Relaxed surfaces of SiTi3Ru4 (Im-3m)

Miller indices refer to the conventional cell with roughly a = 6.0 Å. A slab's termination, or an adsorbate's site, needn't be the most stable one. Unless it was free, the lattice is the bulk crystal's, which may come from another functional.

A (411) slab (32 Ru, 8 Si and 24 Ti atoms), relaxed in r2SCAN with the first 24 atoms held:
64
Lattice="8.5475 0 0 -4.2737 9.066 0 0 0 25.3843" pbc="T T F"
Ru 2.137 2.518 10.911
Ru 6.411 2.518 10.911
Ti 0 7.051 10.911
Si 4.274 7.051 10.911
Ti 2.137 0 11.624
Ti 6.411 0 11.624
Ru 0 4.533 11.624
Ru 4.274 4.533 11.624
Ti 0 2.015 12.336
Si 4.274 2.015 12.336
Ru -2.137 6.548 12.336
Ru 2.137 6.548 12.336
Ti 2.137 4.029 13.048
Ti 6.411 4.029 13.048
Ru 0 8.562 13.048
Ru 4.274 8.562 13.048
Ru 2.137 1.511 13.761
Ru 6.411 1.511 13.761
Si 0 6.044 13.761
Ti 4.274 6.044 13.761
Ru 0 3.526 14.473
Ru 4.274 3.526 14.473
Ti -2.137 8.059 14.473
Ti 2.137 8.059 14.473
Ti -2.123 6.001 7.399
Ti 2.123 6.001 7.399
Ru 4.274 1.384 7.544
Ru 0 1.534 7.603
Ti 4.274 8.168 8.119
Ru 2.028 3.724 8.174
Ru 6.519 3.724 8.174
Si 0 8.089 8.224
Ti 2.146 1.027 8.656
Ti 6.402 1.027 8.656
Ru 0 5.658 8.737
Ru 4.274 5.655 8.693
Ti 4.274 3.037 9.331
Ru -2.159 7.575 9.464
Ru 2.159 7.575 9.464
Si 0 3.062 9.558
Ru 0 0.496 10.232
Ru 4.274 0.51 10.248
Ti -2.152 5.019 10.175
Ti 2.152 5.019 10.175
Si 0 1.011 15.138
Ti 4.274 1.04 15.168
Ru -2.137 5.547 15.174
Ru 2.137 5.547 15.174
Ru 0 7.489 15.921
Ti 2.123 2.978 15.973
Ti 6.424 2.978 15.973
Ru 4.274 7.531 15.96
Si 4.274 5.012 16.537
Ru 2.113 0.423 16.612
Ru 6.435 0.423 16.612
Ti 0 5.014 16.683
Ru 0 2.466 17.248
Ru 4.274 2.452 17.172
Ti -2.155 6.901 17.346
Ti 2.155 6.901 17.346
Si 4.274 0.064 17.73
Ru 2.16 4.56 17.837
Ru 6.388 4.56 17.837
Ti 0 0.216 17.865

A (431) slab (36 Ru, 9 Si and 27 Ti atoms), relaxed in r2SCAN with the first 32 atoms held:
72
Lattice="5.2342 0 0 1.7447 17.793 0 0 0 24.7752" pbc="T T F"
Ru 2.617 6.159 10.313
Ti 5.234 6.159 10.313
Si 3.489 15.056 10.313
Ru 6.107 15.056 10.313
Ru 0.872 3.764 10.906
Ti 3.489 3.764 10.906
Ti 1.745 12.66 10.906
Ru 4.362 12.66 10.906
Ti 1.745 1.369 11.499
Ru 4.362 1.369 11.499
Ru 2.617 10.265 11.499
Si 5.234 10.265 11.499
Ru 0.872 7.87 12.091
Ti 3.489 7.87 12.091
Ti 1.745 16.766 12.091
Ru 4.362 16.766 12.091
Si 1.745 5.475 12.684
Ru 4.362 5.475 12.684
Ru 2.617 14.371 12.684
Ti 5.234 14.371 12.684
Ru 2.617 3.08 13.277
Ti 5.234 3.08 13.277
Ti 3.489 11.976 13.277
Ru 6.107 11.976 13.277
Ru 0.872 0.684 13.869
Si 3.489 0.684 13.869
Ti 1.745 9.581 13.869
Ru 4.362 9.581 13.869
Ru 2.617 7.186 14.462
Ti 5.234 7.186 14.462
Ti 3.489 16.082 14.462
Ru 6.107 16.082 14.462
Ti 5.11 9.166 7.428
Ti 1.628 0.488 7.452
Ru 2.654 9.072 7.542
Ru 4.443 0.32 7.571
Ti 1.794 15.747 7.925
Si 3.499 6.78 8.045
Ru 0.835 6.845 8.059
Ru 4.342 15.829 8.058
Ti 1.736 4.401 8.459
Ti 5.17 13.36 8.504
Ru 4.331 4.459 8.648
Ru 2.573 13.373 8.663
Ti 3.433 10.966 9.038
Ru 2.599 2.073 9.132
Si 5.219 2.11 9.15
Ru 6.02 10.936 9.116
Ti 1.739 8.557 9.701
Ti 5.241 17.441 9.692
Ru 4.359 8.554 9.769
Ru 2.624 17.468 9.756
Ru 0.912 4.812 14.982
Si 1.716 13.67 15.004
Ru 4.351 13.679 15.01
Ti 3.5 4.799 15.086
Ru 4.435 2.401 15.62
Ru 2.644 11.282 15.647
Ti 1.793 2.368 15.78
Ti 5.24 11.238 15.794
Ru 0.91 8.891 16.125
Ru 4.359 17.739 16.127
Si 3.503 8.887 16.155
Ti 5.186 0.046 16.255
Ru 4.447 6.547 16.681
Ru 2.616 15.363 16.685
Ti 1.783 6.498 16.895
Ti 5.275 15.381 16.855
Ru 2.615 4.202 17.243
Si 5.291 4.208 17.195
Ti 3.387 13.053 17.272
Ru 5.893 13.088 17.259

A (431) slab (36 Ru, 9 Si and 27 Ti atoms), relaxed in r2SCAN with the first 28 atoms held:
72
Lattice="5.2342 0 0 1.7447 17.793 0 0 0 25.3679" pbc="T T F"
Ru 0.872 3.764 10.906
Ti 3.489 3.764 10.906
Ti 1.745 12.66 10.906
Ru 4.362 12.66 10.906
Ti 1.745 1.369 11.499
Ru 4.362 1.369 11.499
Ru 2.617 10.265 11.499
Si 5.234 10.265 11.499
Ru 0.872 7.87 12.091
Ti 3.489 7.87 12.091
Ti 1.745 16.766 12.091
Ru 4.362 16.766 12.091
Si 1.745 5.475 12.684
Ru 4.362 5.475 12.684
Ru 2.617 14.371 12.684
Ti 5.234 14.371 12.684
Ru 2.617 3.08 13.277
Ti 5.234 3.08 13.277
Ti 3.489 11.976 13.277
Ru 6.107 11.976 13.277
Ru 0.872 0.684 13.869
Si 3.489 0.684 13.869
Ti 1.745 9.581 13.869
Ru 4.362 9.581 13.869
Ru 2.617 7.186 14.462
Ti 5.234 7.186 14.462
Ti 3.489 16.082 14.462
Ru 6.107 16.082 14.462
Ti 1.631 0.49 7.449
Ru 4.459 0.323 7.566
Ti 1.818 15.729 7.936
Ru 0.868 6.754 8.126
Ru 4.362 15.838 8.066
Si 3.423 6.76 8.177
Ti 1.714 4.43 8.451
Ti 5.162 13.399 8.525
Ru 4.267 4.409 8.676
Ru 2.599 13.36 8.682
Ru 2.6 2.043 9.136
Ti 3.528 10.92 9.116
Si 5.228 2.1 9.156
Ru 6.091 11.025 9.239
Ti 1.692 8.584 9.591
Ru 4.287 8.551 9.75
Ti 5.244 17.451 9.691
Ru 2.624 17.461 9.76
Ti 5.224 6.153 10.282
Si 3.486 15.074 10.337
Ru 6.097 15.066 10.325
Ru 2.574 6.13 10.381
Ru 0.893 4.806 15.017
Si 1.725 13.677 15.008
Ru 4.357 13.682 15.01
Ti 3.501 4.812 15.078
Ru 4.373 2.405 15.596
Ru 2.649 11.278 15.65
Ti 1.758 2.403 15.661
Ti 5.25 11.24 15.788
Ru 0.91 8.862 16.133
Si 3.508 8.872 16.159
Ti 0.04 0.002 16.326
Ru 2.696 0.039 16.256
Ru 4.389 6.503 16.71
Ru 2.655 15.351 16.693
Ti 1.764 6.542 16.893
Ti 5.282 15.412 16.869
Ru 5.911 13.101 17.248
Ru 2.648 4.119 17.298
Si 5.233 4.189 17.315
Ti 3.411 13.031 17.269
Ru 0.837 1.888 17.825
Ti 3.626 1.813 17.948

A (321) slab (28 Ru, 7 Si and 21 Ti atoms), relaxed in r2SCAN with the first 24 atoms held:
56
Lattice="5.2342 0 0 -1.7447 13.0565 0 0 0 25.1996" pbc="T T F"
Ru 0.872 4.663 10.581
Ti 3.489 4.663 10.581
Si 0 11.191 10.581
Ru 2.617 11.191 10.581
Ti 1.745 2.332 11.388
Ru 4.362 2.332 11.388
Ru 0.872 8.86 11.388
Ti 3.489 8.86 11.388
Ti 0 0 12.196
Ru 2.617 0 12.196
Ru -0.872 6.528 12.196
Si 1.745 6.528 12.196
Ti 0 4.197 13.004
Ru 2.617 4.197 13.004
Ru -0.872 10.725 13.004
Ti 1.745 10.725 13.004
Ru 0.872 1.865 13.811
Si 3.489 1.865 13.811
Ti 0 8.393 13.811
Ru 2.617 8.393 13.811
Ru 0.872 6.062 14.619
Ti 3.489 6.062 14.619
Ti 0 12.59 14.619
Ru 2.617 12.59 14.619
Ti 1.619 1.102 7.44
Ru 0.869 7.388 7.541
Ru 4.425 0.935 7.571
Si 3.424 7.401 7.587
Ti 1.715 5.103 8.071
Ti 3.533 11.653 8.132
Ru 4.262 5.105 8.299
Ru 0.841 11.765 8.265
Ti 1.705 9.346 8.823
Si -0.015 2.847 8.994
Ru 2.595 2.791 8.975
Ru -0.938 9.325 8.998
Ti 3.486 0.453 9.747
Ti -0.006 6.989 9.737
Ru 0.867 0.483 9.808
Ru 2.578 6.975 9.84
Ti 1.755 3.723 15.448
Ru 4.371 3.723 15.376
Ru 0.869 10.251 15.381
Si 3.47 10.254 15.378
Ru 2.7 1.43 16.245
Ru -0.845 7.929 16.231
Ti 0.045 1.395 16.325
Ti 1.763 7.905 16.379
Si 0.013 5.631 16.936
Ru 2.683 5.57 16.935
Ru -0.836 12.064 16.91
Ti 1.787 12.143 17.084
Ru 0.836 3.396 17.65
Ti -0.075 9.808 17.696
Ru 2.425 9.877 17.665
Ti 3.622 3.32 17.77
